Relaxed point defects in Ti9N10 (P-4)

Each is one defect in a periodic cell, named by the atoms that it adds and removes. Nearby atoms may have rearranged, and its site needn't be the most stable one. Unless it was free, the lattice is the bulk crystal's, which may come from another functional.

One interstitial H atom (HN40Ti36), relaxed in r2SCAN with the lattice free:
77
Lattice="0.0009 -0.0019 8.4257 9.4558 0.0017 0.001 0.0017 9.4524 -0.0022" pbc="T T T"
H 9.188 0.763 0.48
N 6.069 0.501 1.048
Ti 4.145 1.438 1.037
Ti 7.068 2.311 0.992
N 2.354 2.446 1.042
Ti 0.494 3.277 0.983
N 5.172 3.28 1.041
N 8.046 4.23 1.045
Ti 3.351 4.313 1.038
Ti 6.126 5.13 1.042
N 1.423 5.222 1.043
N 4.278 6.175 1.045
Ti 8.987 6.249 0.988
N 7.092 7.008 1.044
Ti 2.309 7.178 0.993
Ti 5.306 8.018 1.036
N 3.385 8.947 1.045
N 8.932 1.544 1.094
N 0.54 7.85 1.154
Ti 0.449 8.117 3.03
Ti 6.205 0.442 3.085
Ti 9.008 1.352 3.077
Ti 2.297 2.326 3.094
N 0.458 3.302 3.146
Ti 8.037 4.21 3.134
Ti 1.419 5.23 3.144
Ti 7.156 7.128 3.097
Ti 3.252 9.01 3.085
N 1.414 0.479 3.218
N 4.239 1.408 3.153
N 7.09 2.344 3.151
Ti 5.163 3.295 3.163
N 3.292 4.259 3.151
N 6.165 5.194 3.152
N 8.991 6.141 3.155
Ti 4.294 6.162 3.158
N 2.374 7.105 3.156
N 5.218 8.048 3.152
N 8.039 8.983 3.218
N 8.981 1.413 5.197
N 0.476 8.033 5.189
N 6.14 0.468 5.257
Ti 4.215 1.424 5.266
Ti 7.119 2.31 5.314
N 2.348 2.372 5.254
Ti 0.453 3.261 5.32
N 5.197 3.292 5.257
N 8.05 4.24 5.256
Ti 3.31 4.29 5.254
N 1.409 5.214 5.257
Ti 6.155 5.165 5.254
N 4.26 6.16 5.256
Ti 9.007 6.205 5.322
Ti 2.33 7.144 5.312
N 7.108 7.082 5.255
Ti 5.238 8.026 5.269
N 3.313 8.984 5.256
Ti 1.339 0.44 5.38
Ti 8.118 9.009 5.378
N 1.6 0.542 7.263
N 7.851 8.916 7.262
Ti 6.243 0.459 7.431
N 4.233 1.414 7.364
Ti 2.258 2.309 7.419
N 7.012 2.36 7.369
Ti 5.133 3.313 7.359
N 0.5 3.382 7.366
Ti 8.026 4.143 7.377
N 3.283 4.278 7.362
N 6.174 5.176 7.365
Ti 1.423 5.306 7.37
Ti 4.328 6.132 7.362
N 8.957 6.068 7.364
N 2.456 7.086 7.365
Ti 7.2 7.146 7.42
N 5.222 8.035 7.364
Ti 3.206 8.995 7.43
